Relaxed structures from a DFT study of Pt on Ga's site in GaN (P63mc)

They can include metastable forms and reference structures, such as a clean host or a free molecule. Learned potentials proposed many of the starting structures, and made any amorphous part.

A periodic cell (Ga77N78Pt, charge +1, net moment 2 μB), relaxed in HSE06:
156
Lattice="11.1438 -2.7574 5.1846 -1.592 -8.2721 10.3692 6.3679 -5.5148 -10.3692" pbc="T T T"
N 7.963 -6.448 -8.414
Ga 6.367 -7.361 -7.771
N 6.367 -7.352 -5.823
N 9.545 -7.354 -5.824
N 12.71 -7.356 -5.825
N 4.779 -4.595 -5.837
Ga 6.376 -9.19 -5.19
Ga 4.775 -6.438 -5.186
Ga 7.957 -6.436 -5.186
Ga 11.126 -6.432 -5.181
N 6.379 -9.185 -3.235
N 9.555 -9.189 -3.231
N 12.735 -9.191 -3.23
N 15.914 -9.206 -3.227
N 4.776 -6.433 -3.234
N 7.961 -6.428 -3.236
N 11.139 -6.431 -3.23
N 3.187 -3.681 -3.235
N 6.368 -3.678 -3.238
Ga 4.778 -10.077 -2.626
Ga 7.968 -10.106 -2.595
Ga 11.144 -10.111 -2.593
Ga 14.316 -10.122 -2.588
Ga 9.55 -7.35 -2.593
Ga 12.72 -7.357 -2.586
Ga 15.874 -7.382 -2.594
Ga 6.372 -7.343 -2.597
Ga 4.778 -4.597 -2.594
Ga 7.961 -4.593 -2.593
N 4.777 -9.987 -0.661
N 6.489 -12.921 -0.639
N 7.97 -10.105 -0.639
N 11.148 -10.109 -0.639
N 14.327 -10.109 -0.638
N 12.736 -7.352 -0.636
N 3.176 -7.333 -0.64
N 6.379 -7.335 -0.643
N 9.555 -7.348 -0.639
N 4.783 -4.598 -0.642
N 7.964 -4.589 -0.64
N 11.145 -4.594 -0.636
N 3.2 -1.854 -0.643
Pt 4.774 -11.983 -0.057
Ga 8.027 -11.925 0.015
Ga 11.161 -11.945 0
Ga 14.327 -11.946 -0.005
Ga 6.407 -9.158 0.006
Ga 9.565 -9.181 0
Ga 12.736 -9.189 0.001
Ga 4.779 -6.431 -0.002
Ga 7.969 -6.423 -0.001
Ga 11.145 -6.432 0.002
Ga 14.326 -6.434 -0.002
Ga 3.192 -3.689 -0.001
Ga 6.37 -3.677 0
Ga 9.554 -3.678 -0.003
Ga 1.609 -0.972 0.013
N 4.773 -11.97 1.929
N 9.549 -14.705 1.952
N 7.971 -11.945 1.957
N 11.146 -11.945 1.954
N 14.321 -11.942 1.951
N 3.177 -9.189 1.952
N 6.374 -9.191 1.951
N 9.552 -9.19 1.953
N 12.733 -9.188 1.954
N 1.588 -6.434 1.957
N 4.777 -6.437 1.952
N 7.961 -6.435 1.953
N 11.144 -6.432 1.956
N 3.186 -3.682 1.952
N 6.368 -3.677 1.954
N 9.55 -3.68 1.958
Ga 6.411 -12.896 2.589
Ga 9.564 -12.871 2.598
Ga 12.733 -12.862 2.592
Ga 4.775 -10.073 2.579
Ga 7.967 -10.106 2.6
Ga 11.144 -10.106 2.594
Ga 14.324 -10.1 2.59
Ga 9.553 -7.352 2.594
Ga 12.736 -7.351 2.591
Ga 3.182 -7.344 2.593
Ga 6.37 -7.347 2.594
Ga 1.593 -4.596 2.592
Ga 4.777 -4.599 2.592
Ga 7.954 -4.602 2.592
Ga 11.144 -4.598 2.593
Ga 3.192 -1.85 2.595
Ga 6.359 -1.841 2.591
N 6.364 -12.865 4.531
N 9.548 -12.867 4.549
N 12.727 -12.861 4.548
N 1.593 -10.111 4.548
N 4.775 -10.121 4.525
N 7.96 -10.11 4.548
N 11.14 -10.106 4.548
N 3.186 -7.356 4.545
N 6.363 -7.361 4.545
N 9.55 -7.353 4.548
N 12.735 -7.347 4.546
N 1.595 -4.596 4.545
N 4.773 -4.599 4.545
N 7.945 -4.613 4.546
N 11.143 -4.593 4.549
N 14.207 -15.678 4.551
Ga 12.668 -14.682 5.203
Ga 4.775 -11.952 5.183
Ga 7.959 -11.945 5.185
Ga 11.132 -11.937 5.189
Ga 14.292 -11.914 5.191
Ga 3.184 -9.193 5.18
Ga 6.367 -9.197 5.183
Ga 9.55 -9.189 5.19
Ga 12.727 -9.18 5.187
Ga 1.599 -6.432 5.179
Ga 4.777 -6.435 5.183
Ga 7.953 -6.449 5.188
Ga 11.142 -6.441 5.187
Ga 3.185 -3.678 5.185
Ga 6.36 -3.68 5.186
Ga 9.534 -3.73 5.201
N 12.722 -14.703 7.144
N 7.958 -11.947 7.138
N 11.141 -11.946 7.143
N 3.188 -9.194 7.133
N 6.366 -9.196 7.136
N 9.551 -9.192 7.145
N 1.604 -6.43 7.137
N 4.781 -6.433 7.136
N 7.96 -6.44 7.142
N 11.142 -6.436 7.141
Ga 0.031 -7.363 7.745
Ga 9.549 -12.866 7.778
Ga 12.729 -12.863 7.784
Ga 1.601 -10.118 7.773
Ga 4.777 -10.114 7.776
Ga 7.96 -10.11 7.78
Ga 11.141 -10.108 7.783
Ga 3.197 -7.356 7.773
Ga 6.368 -7.357 7.774
Ga 9.552 -7.356 7.783
N 4.78 -10.112 9.729
N 7.964 -10.107 9.742
N 11.144 -10.109 9.745
N 3.21 -7.357 9.727
N 6.375 -7.354 9.729
N 9.555 -7.355 9.744
Ga 11.144 -11.952 10.367
Ga 3.191 -9.194 10.368
Ga 6.365 -9.189 10.364
Ga 9.553 -9.191 10.376
N 11.147 -11.955 12.327
N 6.358 -9.186 12.323
N 9.553 -9.191 12.371
Ga 7.932 -10.12 12.931

A periodic cell (Ga77N78Pt, charge +2, net moment 1 μB), relaxed in HSE06:
156
Lattice="11.1438 -2.7574 5.1846 -1.592 -8.2721 10.3692 6.3679 -5.5148 -10.3692" pbc="T T T"
N 7.954 -6.444 -8.42
Ga 6.356 -7.288 -7.757
N 9.548 -7.354 -5.824
N 6.362 -7.349 -5.824
N 12.734 -7.346 -5.825
N 4.78 -4.593 -5.823
Ga 6.41 -9.167 -5.186
Ga 9.56 -9.185 -5.18
Ga 4.776 -6.419 -5.169
Ga 7.968 -6.428 -5.18
Ga 11.142 -6.433 -5.186
N 6.359 -9.197 -3.253
N 9.544 -9.191 -3.231
N 12.716 -9.171 -3.234
N 15.916 -9.176 -3.234
N 4.778 -6.432 -3.226
N 7.957 -6.439 -3.231
N 11.133 -6.432 -3.232
N 3.186 -3.676 -3.228
N 6.372 -3.674 -3.23
Ga 4.776 -10.111 -2.591
Ga 7.958 -10.112 -2.59
Ga 11.134 -10.099 -2.585
Ga 14.311 -10.003 -2.564
Ga 6.366 -7.352 -2.591
Ga 9.548 -7.353 -2.587
Ga 12.725 -7.331 -2.59
Ga 15.924 -7.33 -2.59
Ga 4.778 -4.592 -2.59
Ga 7.951 -4.606 -2.588
N 6.365 -12.867 -0.642
N 4.779 -10.11 -0.646
N 7.957 -10.109 -0.64
N 11.142 -10.108 -0.634
N 14.325 -10.091 -0.632
N 3.189 -7.357 -0.642
N 6.369 -7.357 -0.64
N 9.551 -7.353 -0.631
N 12.735 -7.346 -0.635
N 4.776 -4.596 -0.637
N 7.958 -4.598 -0.636
N 11.145 -4.596 -0.633
N 3.184 -1.839 -0.638
Ga 4.778 -11.945 -0.002
Ga 7.957 -11.948 -0.003
Ga 11.126 -11.943 0.006
Ga 14.275 -11.911 0
Ga 3.189 -9.195 -0.001
Ga 6.367 -9.192 0.001
Ga 9.546 -9.191 0.002
Ga 12.721 -9.175 0.009
Ga 4.78 -6.435 -0.005
Ga 7.957 -6.437 0.001
Ga 11.141 -6.435 0.005
Ga 14.331 -6.434 0.003
Ga 3.191 -3.674 -0.006
Ga 6.366 -3.675 -0.002
Ga 9.548 -3.695 0.006
Ga 1.598 -0.915 -0.008
N 14.335 -11.951 1.933
N 9.546 -14.708 1.952
N 7.959 -11.953 1.952
N 11.145 -11.952 1.954
N 4.78 -11.947 1.952
N 3.189 -9.197 1.952
N 6.37 -9.191 1.957
N 9.552 -9.195 1.964
N 12.738 -9.193 1.958
N 1.602 -6.447 1.952
N 4.779 -6.432 1.952
N 7.96 -6.431 1.964
N 11.142 -6.436 1.969
N 3.17 -3.677 1.951
N 6.362 -3.672 1.951
N 9.552 -3.673 1.955
Ga 6.369 -12.863 2.591
Ga 9.551 -12.871 2.591
Ga 12.735 -12.871 2.59
Ga 4.782 -10.111 2.593
Ga 7.956 -10.117 2.584
Ga 11.15 -10.117 2.583
Ga 14.333 -10.107 2.592
Ga 3.207 -7.367 2.592
Ga 6.366 -7.354 2.584
Ga 9.548 -7.356 2.578
Ga 12.744 -7.355 2.586
Ga 1.639 -4.638 2.613
Ga 4.78 -4.596 2.589
Ga 7.955 -4.584 2.58
Ga 11.144 -4.59 2.586
Ga 3.185 -1.837 2.595
Ga 6.363 -1.834 2.592
N 14.332 -15.62 4.54
N 6.367 -12.87 4.544
N 9.553 -12.868 4.545
N 12.744 -12.868 4.539
N 1.6 -10.113 4.546
N 4.783 -10.108 4.549
N 11.156 -10.121 4.545
N 3.187 -7.354 4.545
N 1.592 -4.603 4.545
N 4.774 -4.593 4.543
N 7.957 -4.577 4.542
N 7.959 -10.115 4.552
N 9.544 -7.359 4.58
N 12.738 -7.358 4.552
N 6.366 -7.35 4.552
N 11.141 -4.591 4.55
Ga 9.562 -9.227 5.123
Ga 7.939 -6.406 5.12
Ga 11.154 -6.428 5.109
Ga 12.737 -14.705 5.179
Ga 7.96 -11.961 5.179
Ga 11.15 -11.965 5.178
Ga 4.779 -11.946 5.186
Ga 3.188 -9.194 5.185
Ga 6.367 -9.192 5.181
Ga 12.747 -9.202 5.178
Ga 1.603 -6.443 5.199
Ga 4.769 -6.427 5.18
Ga 6.358 -3.662 5.179
Ga 9.55 -3.662 5.177
N 12.736 -14.712 7.134
N 7.962 -11.958 7.136
N 11.154 -11.977 7.134
N 9.604 -9.286 7.146
N 3.188 -9.188 7.139
N 6.382 -9.181 7.141
N 1.592 -6.433 7.141
N 4.774 -6.424 7.136
N 11.139 -6.43 7.137
N 7.919 -6.338 7.142
Pt 9.512 -7.38 7.689
Ga 9.554 -12.877 7.783
Ga 12.752 -12.885 7.778
Ga 7.913 -10.159 7.802
Ga 11.225 -10.181 7.806
Ga 1.596 -10.111 7.778
Ga 4.769 -10.114 7.778
Ga 0.003 -7.354 7.777
Ga 3.177 -7.356 7.781
Ga 6.309 -7.366 7.801
N 4.778 -10.108 9.729
N 7.954 -10.118 9.733
N 11.159 -10.125 9.737
N 3.182 -7.353 9.73
N 6.36 -7.352 9.731
N 9.536 -7.367 9.669
Ga 11.152 -11.972 10.379
Ga 9.557 -9.259 10.37
Ga 3.183 -9.191 10.369
Ga 6.36 -9.195 10.38
N 11.145 -11.949 12.328
N 6.367 -9.191 12.322
N 9.554 -9.185 12.303
Ga 7.956 -10.107 12.959

A periodic cell (Ga77N78Pt, charge -2, net moment 1 μB), relaxed in HSE06:
156
Lattice="11.1438 -2.7574 5.1846 -1.592 -8.2721 10.3692 6.3679 -5.5148 -10.3692" pbc="T T T"
N 7.978 -6.453 -8.406
Ga 6.367 -7.332 -7.785
N 9.552 -7.363 -5.819
N 6.364 -7.345 -5.825
N 12.723 -7.34 -5.816
N 4.737 -4.615 -5.777
Ga 6.374 -9.185 -5.199
Ga 7.964 -6.45 -5.163
Ga 4.768 -6.441 -5.169
Ga 11.142 -6.436 -5.185
N 6.381 -9.19 -3.26
N 6.363 -3.68 -3.252
N 9.553 -9.193 -3.228
N 12.73 -9.191 -3.231
N 15.909 -9.193 -3.238
N 4.772 -6.449 -3.215
N 7.953 -6.447 -3.212
N 11.127 -6.435 -3.227
N 3.177 -3.675 -3.214
Ga 4.775 -10.119 -2.626
Ga 7.954 -10.118 -2.592
Ga 11.143 -10.113 -2.591
Ga 14.328 -10.106 -2.602
Ga 6.362 -7.372 -2.576
Ga 9.545 -7.358 -2.583
Ga 12.718 -7.353 -2.584
Ga 15.896 -7.354 -2.576
Ga 4.778 -4.6 -2.6
Ga 7.95 -4.596 -2.608
N 4.764 -9.973 -0.758
N 6.552 -12.972 -0.716
N 7.967 -10.114 -0.638
N 11.148 -10.106 -0.636
N 14.324 -10.11 -0.647
N 6.379 -7.354 -0.628
N 9.552 -7.355 -0.63
N 12.724 -7.354 -0.626
N 3.164 -7.35 -0.625
N 4.786 -4.614 -0.64
N 7.96 -4.596 -0.65
N 11.147 -4.601 -0.647
N 3.202 -1.879 -0.625
Ga 7.94 -11.971 -0.005
Ga 11.159 -11.948 0.001
Ga 14.329 -11.948 -0.017
Ga 3.196 -9.239 0.011
Ga 6.343 -9.231 -0.012
Ga 9.544 -9.199 0.002
Ga 12.737 -9.191 0.005
Ga 4.773 -6.456 -0.005
Ga 7.956 -6.434 -0.001
Ga 11.139 -6.434 0.008
Ga 14.317 -6.432 0.018
Ga 3.195 -3.693 -0.003
Ga 6.368 -3.679 -0.005
Ga 9.553 -3.681 -0.017
Ga 1.6 -0.89 -0.006
Pt 4.495 -11.794 0.403
N 14.317 -11.946 1.919
N 9.555 -3.688 1.921
N 9.559 -14.709 1.955
N 7.985 -11.954 1.965
N 11.153 -11.942 1.954
N 3.169 -9.157 1.978
N 6.368 -9.183 1.955
N 9.547 -9.192 1.959
N 12.737 -9.192 1.96
N 1.583 -6.421 1.953
N 4.778 -6.431 1.955
N 7.961 -6.428 1.955
N 11.141 -6.436 1.96
N 3.194 -3.689 1.955
N 6.374 -3.672 1.952
N 4.831 -11.979 2.412
Ga 6.432 -12.905 2.643
Ga 9.568 -12.869 2.59
Ga 12.745 -12.87 2.586
Ga 4.766 -10.089 2.611
Ga 7.948 -10.12 2.589
Ga 11.142 -10.11 2.593
Ga 14.325 -10.129 2.611
Ga 6.371 -7.353 2.587
Ga 9.549 -7.352 2.592
Ga 12.734 -7.353 2.6
Ga 3.177 -7.337 2.596
Ga 1.591 -4.586 2.584
Ga 4.787 -4.597 2.592
Ga 7.971 -4.585 2.595
Ga 11.145 -4.585 2.59
Ga 3.194 -1.85 2.59
Ga 6.383 -1.829 2.6
N 14.199 -15.679 4.419
N 12.717 -12.854 4.533
N 11.135 -10.105 4.548
N 9.551 -7.351 4.546
N 3.182 -7.339 4.549
N 6.37 -7.349 4.546
N 1.596 -4.589 4.533
N 4.783 -4.594 4.548
N 7.96 -4.602 4.546
N 11.148 -4.594 4.542
N 6.412 -12.895 4.615
N 9.556 -12.867 4.55
N 1.593 -10.11 4.551
N 4.77 -10.07 4.594
N 7.955 -10.11 4.552
N 12.73 -7.353 4.552
Ga 4.775 -11.952 5.122
Ga 12.779 -14.691 5.193
Ga 7.973 -11.949 5.204
Ga 11.147 -11.949 5.18
Ga 3.175 -9.178 5.201
Ga 6.366 -9.184 5.194
Ga 9.547 -9.188 5.179
Ga 12.732 -9.191 5.184
Ga 1.591 -6.426 5.181
Ga 4.777 -6.431 5.185
Ga 7.96 -6.425 5.178
Ga 11.144 -6.418 5.18
Ga 3.189 -3.681 5.186
Ga 6.38 -3.661 5.178
Ga 9.569 -3.63 5.164
N 11.143 -11.948 7.136
N 6.369 -9.189 7.147
N 9.551 -9.187 7.133
N 1.599 -6.424 7.115
N 4.773 -6.434 7.137
N 7.957 -6.434 7.133
N 11.143 -6.423 7.135
N 12.696 -14.71 7.162
N 7.965 -11.944 7.154
N 3.17 -9.184 7.153
Ga 9.555 -12.87 7.776
Ga 12.742 -12.87 7.778
Ga 1.577 -10.102 7.799
Ga 4.766 -10.117 7.762
Ga 7.96 -10.106 7.777
Ga 11.145 -10.11 7.768
Ga 0.003 -7.354 7.805
Ga 3.17 -7.346 7.794
Ga 6.364 -7.35 7.771
Ga 9.554 -7.346 7.766
N 4.776 -10.118 9.718
N 7.962 -10.109 9.722
N 11.149 -10.112 9.715
N 3.229 -7.348 9.74
N 6.378 -7.35 9.714
N 9.558 -7.35 9.715
Ga 6.361 -9.189 10.348
Ga 11.145 -11.95 10.366
Ga 3.179 -9.189 10.361
Ga 9.56 -9.192 10.357
N 11.139 -11.96 12.3
N 6.358 -9.179 12.284
N 9.562 -9.196 12.286
Ga 7.965 -10.103 12.92

A periodic cell (Ga77N78Pt, charge +2, net moment 1 μB), relaxed in HSE06:
156
Lattice="11.1438 -2.7574 5.1846 -1.592 -8.2721 10.3692 6.3679 -5.5148 -10.3692" pbc="T T T"
N 7.964 -6.455 -8.409
Ga 6.369 -7.368 -7.762
N 6.37 -7.354 -5.818
N 9.557 -7.356 -5.82
N 12.749 -7.353 -5.826
N 4.786 -4.592 -5.846
Ga 6.374 -9.192 -5.188
Ga 4.777 -6.436 -5.188
Ga 7.962 -6.439 -5.185
Ga 11.14 -6.434 -5.181
N 6.37 -9.188 -3.224
N 9.549 -9.195 -3.227
N 12.737 -9.191 -3.231
N 15.925 -9.196 -3.231
N 4.775 -6.433 -3.237
N 7.961 -6.431 -3.235
N 11.144 -6.436 -3.232
N 3.187 -3.686 -3.238
N 6.369 -3.678 -3.238
Ga 4.766 -10.076 -2.654
Ga 7.963 -10.111 -2.595
Ga 11.143 -10.112 -2.593
Ga 14.317 -10.118 -2.589
Ga 9.55 -7.354 -2.595
Ga 12.723 -7.358 -2.588
Ga 15.876 -7.378 -2.595
Ga 6.369 -7.341 -2.601
Ga 4.779 -4.597 -2.595
Ga 7.959 -4.595 -2.594
N 6.409 -12.964 -0.634
N 7.945 -10.121 -0.635
N 11.14 -10.113 -0.64
N 14.328 -10.106 -0.64
N 4.723 -10.017 -0.631
N 9.548 -7.357 -0.641
N 12.737 -7.354 -0.641
N 3.174 -7.327 -0.643
N 6.365 -7.347 -0.645
N 4.785 -4.6 -0.643
N 7.961 -4.595 -0.64
N 11.142 -4.601 -0.64
N 3.203 -1.861 -0.645
Pt 4.816 -11.924 -0.087
Ga 8.019 -11.936 0.023
Ga 11.151 -11.947 -0.002
Ga 14.321 -11.942 -0.012
Ga 9.559 -9.188 0
Ga 12.732 -9.191 -0.001
Ga 6.414 -9.144 0.025
Ga 4.775 -6.426 0.004
Ga 7.968 -6.427 -0.001
Ga 11.143 -6.44 -0.003
Ga 14.326 -6.437 -0.003
Ga 3.194 -3.699 0.001
Ga 6.371 -3.678 -0.001
Ga 9.553 -3.684 -0.011
Ga 1.609 -1.028 0.028
N 4.791 -11.937 1.891
N 9.553 -14.709 1.955
N 7.966 -11.95 1.955
N 11.141 -11.948 1.952
N 14.316 -11.939 1.951
N 3.169 -9.178 1.961
N 6.373 -9.184 1.956
N 9.546 -9.195 1.951
N 12.729 -9.191 1.95
N 1.586 -6.432 1.957
N 4.776 -6.435 1.955
N 7.962 -6.433 1.952
N 11.141 -6.44 1.951
N 3.185 -3.685 1.954
N 6.37 -3.677 1.954
N 9.556 -3.681 1.957
Ga 6.42 -12.907 2.593
Ga 9.565 -12.876 2.598
Ga 12.728 -12.859 2.587
Ga 7.966 -10.107 2.605
Ga 11.141 -10.108 2.592
Ga 14.321 -10.094 2.585
Ga 4.771 -10.043 2.594
Ga 9.551 -7.357 2.592
Ga 12.735 -7.355 2.588
Ga 3.178 -7.331 2.603
Ga 6.371 -7.336 2.6
Ga 1.592 -4.596 2.596
Ga 4.779 -4.597 2.594
Ga 7.957 -4.599 2.587
Ga 11.145 -4.612 2.586
Ga 3.2 -1.857 2.602
Ga 6.367 -1.844 2.586
N 14.331 -15.63 4.545
N 6.36 -12.867 4.526
N 9.546 -12.87 4.547
N 12.725 -12.856 4.546
N 1.594 -10.113 4.549
N 4.776 -10.117 4.527
N 7.957 -10.113 4.549
N 11.138 -10.106 4.547
N 6.368 -7.351 4.548
N 9.547 -7.357 4.546
N 12.736 -7.349 4.543
N 4.781 -4.594 4.548
N 7.965 -4.587 4.544
N 11.146 -4.612 4.545
N 3.187 -7.352 4.552
N 1.595 -4.596 4.552
Ga 12.688 -14.664 5.206
Ga 4.777 -11.949 5.186
Ga 7.957 -11.947 5.186
Ga 11.12 -11.935 5.19
Ga 14.246 -11.879 5.215
Ga 3.181 -9.191 5.184
Ga 6.371 -9.19 5.186
Ga 9.547 -9.192 5.191
Ga 12.72 -9.176 5.187
Ga 11.14 -6.459 5.188
Ga 1.597 -6.433 5.18
Ga 4.778 -6.431 5.188
Ga 7.96 -6.441 5.188
Ga 3.188 -3.68 5.188
Ga 6.367 -3.679 5.189
Ga 9.563 -3.743 5.206
N 12.734 -14.7 7.137
N 7.956 -11.95 7.137
N 11.14 -11.948 7.142
N 3.187 -9.197 7.135
N 6.367 -9.194 7.137
N 9.549 -9.193 7.146
N 1.596 -6.438 7.146
N 4.777 -6.434 7.14
N 7.961 -6.434 7.14
N 11.141 -6.437 7.142
Ga 0.023 -7.382 7.712
Ga 9.546 -12.87 7.775
Ga 12.724 -12.86 7.791
Ga 1.604 -10.126 7.768
Ga 4.779 -10.114 7.775
Ga 7.958 -10.112 7.777
Ga 11.14 -10.109 7.781
Ga 3.195 -7.361 7.769
Ga 6.367 -7.355 7.772
Ga 9.55 -7.356 7.78
N 4.78 -10.113 9.73
N 7.962 -10.111 9.742
N 11.145 -10.113 9.744
N 3.185 -7.364 9.727
N 6.367 -7.354 9.729
N 9.552 -7.351 9.743
Ga 11.141 -11.96 10.359
Ga 3.192 -9.204 10.371
Ga 6.365 -9.189 10.359
Ga 9.555 -9.19 10.354
N 11.146 -11.968 12.321
N 6.368 -9.187 12.327
N 9.561 -9.186 12.357
Ga 7.951 -10.118 12.885

A periodic cell (Ga77N78Pt, charge +1, net moment 2 μB), relaxed in HSE06:
156
Lattice="11.1438 -2.7574 5.1846 -1.592 -8.2721 10.3692 6.3679 -5.5148 -10.3692" pbc="T T T"
N 7.961 -6.447 -8.415
Ga 6.367 -7.361 -7.771
N 6.366 -7.352 -5.823
N 9.544 -7.354 -5.825
N 12.711 -7.357 -5.825
N 4.779 -4.595 -5.839
Ga 6.375 -9.19 -5.189
Ga 4.775 -6.437 -5.187
Ga 7.956 -6.435 -5.188
Ga 11.126 -6.433 -5.182
N 6.378 -9.185 -3.233
N 9.554 -9.189 -3.231
N 12.735 -9.191 -3.231
N 15.914 -9.205 -3.228
N 4.776 -6.433 -3.235
N 7.961 -6.428 -3.237
N 11.139 -6.431 -3.23
N 3.187 -3.681 -3.236
N 6.368 -3.678 -3.238
Ga 4.779 -10.078 -2.625
Ga 7.968 -10.106 -2.595
Ga 11.144 -10.111 -2.593
Ga 14.316 -10.121 -2.588
Ga 9.55 -7.351 -2.593
Ga 12.72 -7.357 -2.587
Ga 15.874 -7.38 -2.596
Ga 6.372 -7.343 -2.597
Ga 4.778 -4.597 -2.594
Ga 7.96 -4.593 -2.594
N 4.779 -9.983 -0.653
N 6.486 -12.926 -0.643
N 7.97 -10.106 -0.639
N 11.148 -10.11 -0.639
N 14.327 -10.109 -0.638
N 12.736 -7.352 -0.637
N 3.176 -7.332 -0.64
N 6.379 -7.334 -0.643
N 9.555 -7.349 -0.64
N 4.783 -4.598 -0.642
N 7.964 -4.589 -0.64
N 11.145 -4.594 -0.637
N 3.2 -1.855 -0.643
Pt 4.771 -11.968 -0.059
Ga 8.023 -11.928 0.013
Ga 11.161 -11.946 0
Ga 14.328 -11.946 -0.004
Ga 6.411 -9.155 0.008
Ga 9.565 -9.183 0
Ga 12.736 -9.189 0.001
Ga 4.779 -6.431 -0.001
Ga 7.97 -6.422 -0.001
Ga 11.145 -6.432 0.001
Ga 14.326 -6.434 -0.002
Ga 3.192 -3.69 -0.001
Ga 6.37 -3.677 -0.001
Ga 9.554 -3.678 -0.004
Ga 1.608 -0.973 0.011
N 4.771 -11.961 1.926
N 9.549 -14.705 1.952
N 7.97 -11.945 1.956
N 11.146 -11.946 1.954
N 14.322 -11.942 1.953
N 3.176 -9.187 1.953
N 6.375 -9.189 1.952
N 9.553 -9.19 1.953
N 12.733 -9.189 1.953
N 1.588 -6.434 1.957
N 4.777 -6.437 1.952
N 7.962 -6.435 1.953
N 11.144 -6.433 1.955
N 3.185 -3.682 1.952
N 6.368 -3.678 1.954
N 9.55 -3.682 1.956
Ga 6.409 -12.894 2.586
Ga 9.563 -12.871 2.597
Ga 12.733 -12.863 2.592
Ga 4.775 -10.069 2.582
Ga 7.967 -10.106 2.599
Ga 11.144 -10.107 2.594
Ga 14.324 -10.1 2.59
Ga 9.553 -7.353 2.593
Ga 12.736 -7.352 2.591
Ga 3.181 -7.343 2.594
Ga 6.37 -7.345 2.595
Ga 1.592 -4.595 2.592
Ga 4.777 -4.598 2.592
Ga 7.954 -4.602 2.592
Ga 11.144 -4.6 2.592
Ga 3.191 -1.849 2.594
Ga 6.359 -1.842 2.59
N 14.21 -15.684 4.549
N 6.363 -12.865 4.529
N 9.548 -12.867 4.548
N 12.729 -12.862 4.548
N 1.593 -10.111 4.548
N 4.775 -10.12 4.526
N 7.96 -10.11 4.548
N 11.141 -10.107 4.548
N 3.186 -7.355 4.545
N 6.363 -7.361 4.546
N 9.55 -7.355 4.548
N 12.735 -7.347 4.545
N 1.594 -4.595 4.546
N 4.773 -4.598 4.545
N 7.944 -4.614 4.546
N 11.143 -4.596 4.548
Ga 12.672 -14.685 5.201
Ga 4.774 -11.951 5.183
Ga 7.958 -11.945 5.184
Ga 11.132 -11.939 5.189
Ga 14.29 -11.912 5.194
Ga 3.183 -9.192 5.181
Ga 6.367 -9.196 5.183
Ga 9.55 -9.19 5.19
Ga 12.727 -9.18 5.187
Ga 1.599 -6.432 5.179
Ga 4.776 -6.435 5.184
Ga 7.953 -6.45 5.188
Ga 11.141 -6.443 5.187
Ga 3.185 -3.677 5.184
Ga 6.36 -3.681 5.186
Ga 9.535 -3.733 5.2
N 12.722 -14.703 7.142
N 7.958 -11.947 7.137
N 11.141 -11.946 7.142
N 3.188 -9.194 7.133
N 6.366 -9.196 7.137
N 9.55 -9.192 7.145
N 1.604 -6.43 7.137
N 4.78 -6.434 7.136
N 7.96 -6.44 7.142
N 11.142 -6.436 7.141
Ga 0.03 -7.366 7.745
Ga 9.548 -12.867 7.777
Ga 12.728 -12.863 7.784
Ga 1.601 -10.119 7.772
Ga 4.777 -10.113 7.776
Ga 7.96 -10.11 7.78
Ga 11.141 -10.108 7.783
Ga 3.196 -7.356 7.773
Ga 6.368 -7.357 7.775
Ga 9.552 -7.357 7.783
N 4.78 -10.112 9.729
N 7.964 -10.108 9.742
N 11.143 -10.109 9.745
N 3.209 -7.357 9.727
N 6.376 -7.354 9.729
N 9.555 -7.355 9.744
Ga 11.144 -11.953 10.366
Ga 3.191 -9.195 10.367
Ga 6.365 -9.19 10.364
Ga 9.553 -9.191 10.376
N 11.147 -11.957 12.325
N 6.359 -9.187 12.324
N 9.553 -9.191 12.373
Ga 7.933 -10.123 12.932
